Relaxed structures: BaPt2As2

One point defect at a time was put into BaPt2As2: Pt-on-As antisite (6-fold site); Ba vacancy; Pt vacancy (4-fold site). The perfect cell has 30 atoms. Its lattice was held, and the atoms relaxed.

BaPt2As2 (I4/mmm), relaxed in PBEsol:
{"group": "I4/mmm", "cell": {"a": 4.466, "c": 20.421}, "sites": [["As", "4d", 0, 0.5, 0.25], ["As", "4e", 0, 0, 0.4307], ["Ba", "4e", 0, 0, 0.1228], ["Pt", "4c", 0, 0.5, 0], ["Pt", "4e", 0, 0, 0.3069]]}

A neutral Pt-on-As antisite (6-fold site) in BaPt2As2 (I4/mmm), 30-atom cell, relaxed in r2SCAN:
{"group": "Fmm2", "cell": {"a": 6.419, "b": 19.258, "c": 20.413}, "sites": [["As", "4a", 0, 0, 0.5543], ["As", "8b", 0.25, 0.25, 0.2514], ["As", "8c", 0, 0.1712, 0.0704], ["As", "8c", 0, 0.174, 0.9312], ["As", "16e", 0.2491, 0.0843, 0.7484], ["Ba", "4a", 0, 0, 0.1251], ["Ba", "4a", 0, 0, 0.8765], ["Ba", "8c", 0, 0.161, 0.3795], ["Ba", "8c", 0, 0.1642, 0.6223], ["Pt", "4a", 0, 0, 0.2998], ["Pt", "4a", 0, 0, 0.4302], ["Pt", "4a", 0, 0, 0.6964], ["Pt", "8b", 0.25, 0.25, 0.0006], ["Pt", "8c", 0, 0.166, 0.8058], ["Pt", "8c", 0, 0.1684, 0.1963], ["Pt", "16e", 0.2214, 0.0824, 0.0023]]}

A neutral Pt-on-As antisite (6-fold site) in BaPt2As2 (I4/mmm), 30-atom cell, relaxed in PBEsol:
{"group": "Fmm2", "cell": {"a": 6.316, "b": 18.948, "c": 20.421}, "sites": [["As", "4a", 0, 0, 0.4413], ["As", "8b", 0.25, 0.25, 0.2481], ["As", "8c", 0, 0.1702, 0.9294], ["As", "8c", 0, 0.1726, 0.0688], ["As", "16e", 0.2475, 0.0839, 0.2523], ["Ba", "4a", 0, 0, 0.1242], ["Ba", "4a", 0, 0, 0.874], ["Ba", "8c", 0, 0.1612, 0.6207], ["Ba", "8c", 0, 0.1653, 0.3775], ["Pt", "4a", 0, 0, 0.3104], ["Pt", "4a", 0, 0, 0.5703], ["Pt", "4a", 0, 0, 0.6988], ["Pt", "8b", 0.25, 0.25, 0.4992], ["Pt", "8c", 0, 0.1656, 0.1922], ["Pt", "8c", 0, 0.1684, 0.8056], ["Pt", "16e", 0.2238, 0.0809, 0.9972]]}

A neutral Ba vacancy in BaPt2As2 (I4/mmm), 30-atom cell, relaxed in r2SCAN:
{"group": "Fmm2", "cell": {"a": 6.419, "b": 19.258, "c": 20.413}, "sites": [["As", "4a", 0, 0, 0.4335], ["As", "4a", 0, 0, 0.5695], ["As", "8b", 0.25, 0.25, 0.2505], ["As", "8c", 0, 0.1641, 0.0697], ["As", "8c", 0, 0.1685, 0.9323], ["As", "16e", 0.2469, 0.0826, 0.2471], ["Ba", "4a", 0, 0, 0.872], ["Ba", "8c", 0, 0.1648, 0.379], ["Ba", "8c", 0, 0.1652, 0.6213], ["Pt", "4a", 0, 0, 0.3048], ["Pt", "4a", 0, 0, 0.6949], ["Pt", "8b", 0.25, 0.25, 0.0001], ["Pt", "8c", 0, 0.1656, 0.8036], ["Pt", "8c", 0, 0.1677, 0.1961], ["Pt", "16e", 0.2247, 0.0741, 0.0023]]}

A neutral Ba vacancy in BaPt2As2 (I4/mmm), 30-atom cell, relaxed in PBEsol:
{"group": "Fmm2", "cell": {"a": 6.316, "b": 18.948, "c": 20.421}, "sites": [["As", "4a", 0, 0, 0.4302], ["As", "4a", 0, 0, 0.5673], ["As", "8b", 0.25, 0.25, 0.2494], ["As", "8c", 0, 0.1642, 0.93], ["As", "8c", 0, 0.1678, 0.0683], ["As", "16e", 0.2468, 0.0827, 0.7526], ["Ba", "4a", 0, 0, 0.1282], ["Ba", "8c", 0, 0.1653, 0.3784], ["Ba", "8c", 0, 0.1653, 0.6211], ["Pt", "4a", 0, 0, 0.3074], ["Pt", "4a", 0, 0, 0.6921], ["Pt", "8b", 0.25, 0.25, 0.4994], ["Pt", "8c", 0, 0.1657, 0.1938], ["Pt", "8c", 0, 0.1678, 0.8064], ["Pt", "16e", 0.2262, 0.0746, 0.9984]]}

A neutral Pt vacancy (4-fold site) in BaPt2As2 (I4/mmm), 30-atom cell, relaxed in r2SCAN:
{"group": "C2/m", "cell": {"a": 6.419, "b": 20.413, "c": 10.15, "beta": 108.43}, "sites": [["As", "4g", 0, 0.0706, 0], ["As", "4h", 0, 0.2511, 0.5], ["As", "8j", 0.1221, 0.4322, 0.319], ["As", "8j", 0.1692, 0.2504, 0.8338], ["Ba", "4g", 0, 0.3772, 0], ["Ba", "8j", 0.1523, 0.1214, 0.3375], ["Pt", "2d", 0, 0.5, 0.5], ["Pt", "4g", 0, 0.1959, 0], ["Pt", "4i", 0.1777, 0, 0.8178], ["Pt", "4i", 0.2015, 0.5, 0.8438], ["Pt", "8j", 0.1653, 0.3044, 0.3331]]}

A neutral Pt vacancy (4-fold site) in BaPt2As2 (I4/mmm), 30-atom cell, relaxed in PBEsol:
{"group": "C2/m", "cell": {"a": 6.316, "b": 20.421, "c": 9.986, "beta": 108.43}, "sites": [["As", "4g", 0, 0.2509, 0], ["As", "4h", 0, 0.4296, 0.5], ["As", "8j", 0.1646, 0.25, 0.3333], ["As", "8j", 0.1914, 0.0683, 0.8205], ["Ba", "4h", 0, 0.1231, 0.5], ["Ba", "8j", 0.1827, 0.3786, 0.8366], ["Pt", "2b", 0, 0.5, 0], ["Pt", "4h", 0, 0.3065, 0.5], ["Pt", "4i", 0.1458, 0.5, 0.3413], ["Pt", "4i", 0.1466, 0, 0.3246], ["Pt", "8j", 0.1685, 0.1929, 0.8336]]}
